Relaxed structures: Cmc21 Gd3GaO6(110) on R-3m RbErS2(0001)

3 cells of Gd3GaO6(110) on 8 of RbErS2(0001), with [1-10] along [1-100]; the film is strained by −2.1% and −3.0% in the plane and +2.8% along its normal. The learned potential PET-MAD placed the film on the substrate, for up to three pairs of terminations. DFT then relaxed up to 6 Å on each side of the interface, with the rest of the substrate held and the rest of the film rigid, and the same atoms of each slab alone.

The interface (24 Er, 18 Ga, 54 Gd, 108 O, 24 Rb and 48 S atoms), relaxed in r2SCAN+rVV10:
276
Lattice="-5.9989 -3.4635 0 7.9986 -13.8539 0 0 0 57.6" pbc="T T F"
Rb 3.977 -13.867 6.616
Rb 1.977 -10.403 6.616
Rb -0.022 -6.94 6.616
Rb -2.022 -3.477 6.616
S 1.998 -15.007 8.7
S 5.992 -15.01 8.679
S -0.001 -11.543 8.7
S 3.993 -11.547 8.679
S -2.001 -8.079 8.7
S 1.993 -8.083 8.679
S -4.001 -4.616 8.7
S -0.007 -4.62 8.679
Er 1.978 -12.71 10.193
Er 6.009 -12.694 10.158
Er -0.021 -9.246 10.193
Er 4.009 -9.231 10.158
Er -2.021 -5.783 10.193
Er 2.01 -5.767 10.158
Er -4.021 -2.319 10.193
Er 0.01 -2.304 10.158
S 7.984 -13.86 11.678
S 4.009 -13.846 11.678
S 2.009 -10.382 11.678
S 5.984 -10.396 11.678
S 0.009 -6.919 11.678
S 3.984 -6.933 11.678
S -1.99 -3.455 11.678
S 1.985 -3.469 11.678
Rb 2 -15.008 13.997
Rb 0 -11.545 13.997
Rb 3.999 -11.545 13.997
Rb -2 -8.082 13.997
Rb 2 -8.082 13.997
Rb -3.999 -4.618 13.997
Rb 0 -4.618 13.997
Rb -2 -1.155 13.997
S 2 -12.699 16.34
S 5.999 -12.699 16.34
S 0 -9.236 16.34
S 3.999 -9.236 16.34
S -2 -5.773 16.34
S 2 -5.772 16.34
S -3.999 -2.309 16.34
S 0 -2.309 16.34
Er 3.999 -13.854 17.801
Er 2 -10.39 17.801
Er 5.999 -10.39 17.801
Er 0 -6.927 17.801
Er 3.999 -6.927 17.801
Er -2 -3.463 17.801
Er 2 -3.464 17.801
Er 0 0 17.801
S 2 -15.008 19.262
S 0 -11.545 19.262
S 3.999 -11.545 19.262
S -2 -8.082 19.262
S 2 -8.082 19.262
S -3.999 -4.618 19.262
S 0 -4.618 19.262
S -2 -1.155 19.262
Rb 2 -12.699 21.605
Rb 5.999 -12.699 21.605
Rb 0 -9.236 21.605
Rb 3.999 -9.236 21.605
Rb -2 -5.773 21.605
Rb 2 -5.772 21.605
Rb -3.999 -2.309 21.605
Rb 0 -2.309 21.605
S 3.983 -6.98 23.909
S 0.055 -6.914 23.943
S 1.961 -3.456 23.893
S 4.016 -13.848 24.021
S 7.964 -13.838 23.966
S 2.056 -10.393 23.987
S 5.99 -10.434 23.97
S -1.996 -3.422 23.972
Er -2.033 -8.101 25.29
Er 0.003 -11.596 25.374
Er 2.039 -8.078 25.417
Er -4.044 -4.592 25.393
Er 0.014 -4.579 25.391
Er 2 -15.026 25.47
Er 6.009 -14.997 25.503
Er 4.035 -11.558 25.494
S -2.046 -5.827 26.65
S -0.049 -9.271 26.662
S 1.961 -12.683 26.826
S -4.007 -2.332 26.903
S 6.048 -12.7 27.023
S 2.06 -5.714 26.96
S 0.04 -2.292 26.953
S 4.062 -9.223 27.059
Rb -0.163 -7.059 28.592
Rb 1.719 -10.303 28.823
Rb -1.965 -3.82 28.845
Rb 3.811 -13.773 28.995
O 1.33 -12.918 30.681
Gd 5.15 -9.794 30.659
O -1.365 -8.287 30.734
Gd 2.472 -5.191 30.719
O -4.017 -3.658 30.712
Gd -0.181 -0.523 30.684
O 3.955 -11.569 30.883
O 1.278 -6.963 30.966
O -1.387 -2.266 30.964
Ga 2.25 -11.568 31.553
Ga -0.449 -6.917 31.598
O -1.187 -5.269 31.621
Ga -3.116 -2.285 31.554
O 4.13 -14.512 31.713
O 1.491 -9.934 31.691
O 4.36 -8.411 32.117
O 7.025 -13.024 32.158
O 1.696 -3.793 32.16
Gd -0.667 -9.86 32.333
Gd -3.335 -5.229 32.339
Gd 1.977 -14.466 32.361
O 5.809 -10.621 32.682
O 3.16 -6.021 32.705
O 0.5 -1.383 32.687
Gd 4.856 -12.626 32.92
Gd 2.19 -8.022 32.908
Gd -0.477 -3.379 32.908
O 2.526 -12.406 33.211
O -0.156 -7.795 33.228
O -2.815 -3.165 33.204
O 2.761 -15.346 34.303
O 0.094 -10.729 34.296
O -2.563 -6.106 34.292
Gd 5.094 -9.406 34.382
Gd 2.429 -4.791 34.385
Gd -0.234 -0.172 34.382
O 5.551 -13.881 34.667
O 2.886 -9.266 34.669
O 0.214 -4.647 34.661
O 4.45 -11.473 35.012
O 1.783 -6.857 35.015
O -0.881 -2.238 35.008
Gd 2.256 -11.318 35.169
Gd -0.406 -6.702 35.18
Gd -3.075 -2.085 35.162
O 1.034 -13.242 35.733
O -1.633 -8.624 35.742
O -4.296 -4.007 35.736
Ga 2.12 -14.689 35.911
Ga -0.547 -10.071 35.906
Ga -3.21 -5.454 35.904
O 7.357 -12.79 36.528
O 4.691 -8.172 36.528
O 2.025 -3.554 36.528
Gd 5.133 -12.751 36.669
Gd 2.467 -8.133 36.669
Gd -0.199 -3.515 36.669
O 3.673 -14.709 36.941
O 1.007 -10.091 36.941
O -1.659 -5.473 36.941
O 2.862 -12.094 37.619
O 0.195 -7.476 37.619
O -2.471 -2.858 37.619
Gd 0.46 -12.399 37.884
Gd -2.206 -7.781 37.884
Gd -4.872 -3.163 37.884
O 5.361 -10.875 38.028
O 2.695 -6.257 38.028
O 0.029 -1.639 38.028
Ga 3.621 -10.754 38.675
Ga 0.954 -6.136 38.675
Ga -1.712 -1.518 38.675
O 5.565 -13.71 38.829
O 2.899 -9.092 38.829
O 0.233 -4.474 38.829
Gd 3.328 -13.814 39.413
Gd 0.662 -9.196 39.413
Gd -2.005 -4.578 39.413
O 2.358 -15.778 39.555
O -0.308 -11.16 39.555
O -2.974 -6.542 39.555
O 1.248 -13.301 39.849
O -1.418 -8.683 39.849
O -4.084 -4.065 39.849
Gd 6.236 -11.83 40.142
Gd 3.57 -7.212 40.142
Gd 0.904 -2.594 40.142
O 3.867 -11.647 40.29
O 1.201 -7.029 40.29
O -1.465 -2.411 40.29
O 4.108 -14.599 41.423
O 1.442 -9.981 41.423
O -1.224 -5.363 41.423
Gd 0.435 -12.118 41.567
Gd -2.232 -7.5 41.567
Gd -4.898 -2.882 41.567
O 6.869 -13.136 41.86
O 4.203 -8.518 41.86
O 1.537 -3.9 41.86
O 5.78 -10.722 42.151
O 3.114 -6.104 42.151
O 0.447 -1.486 42.151
Gd 3.587 -10.546 42.292
Gd 0.92 -5.929 42.292
Gd -1.746 -1.311 42.292
O 2.418 -12.431 42.887
O -0.248 -7.813 42.887
O -2.914 -3.195 42.887
Ga 3.462 -13.922 43.041
Ga 0.796 -9.304 43.041
Ga -1.87 -4.686 43.041
O 2.69 -15.485 43.685
O 0.024 -10.867 43.685
O -2.642 -6.249 43.685
Gd 6.465 -11.982 43.827
Gd 3.799 -7.364 43.827
Gd 1.133 -2.746 43.827
O 5.005 -13.94 44.099
O 2.339 -9.322 44.099
O -0.327 -4.704 44.099
O 4.194 -11.325 44.776
O 1.527 -6.707 44.776
O -1.139 -2.089 44.776
Gd 1.792 -11.63 45.041
Gd -0.874 -7.012 45.041
Gd -3.54 -2.394 45.041
O 0.694 -13.569 45.185
O -1.972 -8.951 45.185
O -4.638 -4.333 45.185
Ga 4.953 -9.985 45.832
Ga 2.286 -5.367 45.832
Ga -0.38 -0.749 45.832
O 6.887 -12.939 45.954
O 4.221 -8.321 45.954
O 1.555 -3.703 45.954
Gd 4.659 -13.043 46.581
Gd 1.993 -8.425 46.581
Gd -0.674 -3.807 46.581
O 3.705 -15.008 46.654
O 1.039 -10.39 46.654
O -1.628 -5.772 46.654
O 2.572 -12.556 47.01
O -0.095 -7.938 47.01
O -2.761 -3.32 47.01
Gd 1.592 -14.538 47.218
Gd -1.074 -9.92 47.218
Gd -3.74 -5.302 47.218
O 5.247 -10.91 47.399
O 2.581 -6.292 47.399
O -0.085 -1.674 47.399
O 5.445 -13.885 48.526
O 2.779 -9.267 48.526
O 0.112 -4.649 48.526
Gd 1.823 -11.359 48.743
Gd -0.843 -6.742 48.743
Gd -3.509 -2.124 48.743
O 2.244 -15.848 48.857
O -0.423 -11.23 48.857
O -3.089 -6.612 48.857
Gd 4.807 -9.834 49.318
Gd 2.141 -5.216 49.318
Gd -0.526 -0.599 49.318
O 1.05 -13.412 49.428
O -1.616 -8.794 49.428
O -4.282 -4.176 49.428
O 3.849 -11.73 49.931
O 1.183 -7.112 49.931
O -1.483 -2.494 49.931
Ga 4.863 -13.2 50.241
Ga 2.196 -8.582 50.241
Ga -0.47 -3.964 50.241
Gd 1.877 -14.843 50.711
Gd -0.79 -10.225 50.711
Gd -3.456 -5.607 50.711
O 3.972 -14.711 50.756
O 1.306 -10.093 50.756
O -1.36 -5.475 50.756
O 6.549 -13.053 50.993
O 3.882 -8.435 50.993
O 1.216 -3.817 50.993

The strained slab of Cmc21 Gd3GaO6(110) alone (18 Ga, 54 Gd and 108 O atoms), relaxed in r2SCAN+rVV10:
180
Lattice="-5.9989 -3.4635 0 7.9986 -13.8539 0 0 0 33.6" pbc="T T F"
O 1.309 -12.988 6.566
O -1.358 -8.37 6.566
O -4.024 -3.752 6.566
O 4.032 -11.635 6.8
Gd 5.158 -9.83 6.823
O 1.366 -7.017 6.8
Gd 2.492 -5.212 6.823
O -1.3 -2.4 6.799
Gd -0.174 -0.594 6.823
Ga 2.282 -11.611 7.329
Ga -0.384 -6.993 7.329
Ga -3.051 -2.375 7.329
O 4.218 -14.602 7.635
O 1.552 -9.984 7.635
O -1.115 -5.366 7.635
O 7.052 -13.045 8.212
O 4.386 -8.427 8.212
O 1.72 -3.809 8.212
Gd 2.067 -14.492 8.261
Gd -0.599 -9.874 8.261
Gd -3.266 -5.256 8.261
O 5.867 -10.663 8.684
O 3.201 -6.045 8.684
O 0.534 -1.427 8.684
Gd 4.865 -12.673 8.869
Gd 2.199 -8.055 8.869
Gd -0.468 -3.437 8.869
O 2.542 -12.427 9.064
O -0.124 -7.809 9.064
O -2.79 -3.191 9.064
O 2.775 -15.354 10.241
O 0.109 -10.736 10.241
O -2.558 -6.118 10.241
Gd 5.094 -9.424 10.369
Gd 2.427 -4.806 10.369
Gd -0.239 -0.188 10.369
O 5.549 -13.912 10.627
O 2.883 -9.294 10.627
O 0.217 -4.677 10.627
O 4.445 -11.511 10.938
O 1.779 -6.893 10.938
O -0.888 -2.275 10.938
Gd 2.253 -11.358 11.057
Gd -0.413 -6.741 11.057
Gd -3.079 -2.123 11.057
O 1.043 -13.264 11.676
O -1.623 -8.646 11.676
O -4.289 -4.029 11.676
Ga 2.133 -14.708 11.855
Ga -0.534 -10.09 11.855
Ga -3.2 -5.472 11.855
O 7.363 -12.814 12.469
O 4.697 -8.196 12.469
O 2.03 -3.578 12.469
Gd 5.139 -12.775 12.611
Gd 2.473 -8.157 12.611
Gd -0.194 -3.539 12.611
O 3.679 -14.733 12.883
O 1.013 -10.115 12.883
O -1.653 -5.497 12.883
O 2.867 -12.117 13.561
O 0.201 -7.5 13.561
O -2.465 -2.882 13.561
Gd 0.466 -12.423 13.826
Gd -2.2 -7.805 13.826
Gd -4.866 -3.187 13.826
O 5.367 -10.899 13.97
O 2.701 -6.281 13.97
O 0.035 -1.663 13.97
Ga 3.626 -10.777 14.617
Ga 0.96 -6.16 14.617
Ga -1.706 -1.542 14.617
O 5.571 -13.734 14.771
O 2.904 -9.116 14.771
O 0.238 -4.498 14.771
Gd 3.334 -13.838 15.355
Gd 0.667 -9.22 15.355
Gd -1.999 -4.602 15.355
O 2.364 -15.802 15.497
O -0.302 -11.184 15.497
O -2.968 -6.566 15.497
O 1.254 -13.325 15.79
O -1.412 -8.707 15.79
O -4.078 -4.089 15.79
Gd 6.242 -11.854 16.084
Gd 3.576 -7.236 16.084
Gd 0.91 -2.618 16.084
O 3.873 -11.671 16.232
O 1.207 -7.053 16.232
O -1.459 -2.435 16.232
O 4.114 -14.623 17.365
O 1.447 -10.005 17.365
O -1.219 -5.387 17.365
Gd 0.44 -12.142 17.509
Gd -2.226 -7.524 17.509
Gd -4.892 -2.906 17.509
O 6.875 -13.16 17.802
O 4.209 -8.542 17.802
O 1.543 -3.924 17.802
O 5.786 -10.746 18.093
O 3.119 -6.128 18.093
O 0.453 -1.51 18.093
Gd 3.592 -10.57 18.234
Gd 0.926 -5.952 18.234
Gd -1.74 -1.334 18.234
O 2.424 -12.455 18.828
O -0.242 -7.837 18.828
O -2.909 -3.219 18.828
Ga 3.468 -13.946 18.982
Ga 0.802 -9.328 18.982
Ga -1.865 -4.71 18.982
O 2.696 -15.508 19.627
O 0.03 -10.89 19.627
O -2.637 -6.272 19.627
Gd 6.471 -12.006 19.768
Gd 3.805 -7.388 19.768
Gd 1.138 -2.77 19.768
O 5.011 -13.964 20.04
O 2.345 -9.346 20.04
O -0.321 -4.728 20.04
O 4.199 -11.348 20.718
O 1.533 -6.73 20.718
O -1.133 -2.112 20.718
Gd 1.798 -11.654 20.983
Gd -0.868 -7.036 20.983
Gd -3.534 -2.418 20.983
O 0.7 -13.593 21.127
O -1.966 -8.975 21.127
O -4.632 -4.357 21.127
Ga 4.958 -10.008 21.774
Ga 2.292 -5.391 21.774
Ga -0.374 -0.772 21.774
O 6.893 -12.963 21.895
O 4.226 -8.345 21.895
O 1.56 -3.727 21.895
Gd 4.664 -13.066 22.523
Gd 1.998 -8.448 22.523
Gd -0.668 -3.83 22.523
O 3.711 -15.032 22.596
O 1.044 -10.414 22.596
O -1.622 -5.796 22.596
O 2.577 -12.58 22.952
O -0.089 -7.962 22.952
O -2.755 -3.344 22.952
Gd 1.598 -14.562 23.16
Gd -1.068 -9.944 23.16
Gd -3.735 -5.326 23.16
O 5.253 -10.934 23.34
O 2.587 -6.316 23.34
O -0.079 -1.698 23.34
O 5.451 -13.909 24.467
O 2.784 -9.291 24.467
O 0.118 -4.673 24.467
Gd 1.829 -11.383 24.684
Gd -0.837 -6.765 24.684
Gd -3.503 -2.147 24.684
O 2.249 -15.872 24.799
O -0.417 -11.254 24.799
O -3.083 -6.636 24.799
Gd 4.813 -9.858 25.26
Gd 2.146 -5.24 25.26
Gd -0.52 -0.622 25.26
O 1.056 -13.436 25.37
O -1.61 -8.818 25.37
O -4.276 -4.2 25.37
O 3.855 -11.754 25.872
O 1.189 -7.136 25.872
O -1.478 -2.518 25.872
Ga 4.868 -13.224 26.183
Ga 2.202 -8.606 26.183
Ga -0.464 -3.988 26.183
Gd 1.882 -14.867 26.653
O 3.978 -14.735 26.698
Gd -0.784 -10.248 26.653
O 1.312 -10.117 26.698
Gd -3.45 -5.631 26.653
O -1.355 -5.499 26.698
O 6.554 -13.076 26.935
O 3.888 -8.459 26.935
O 1.222 -3.841 26.935
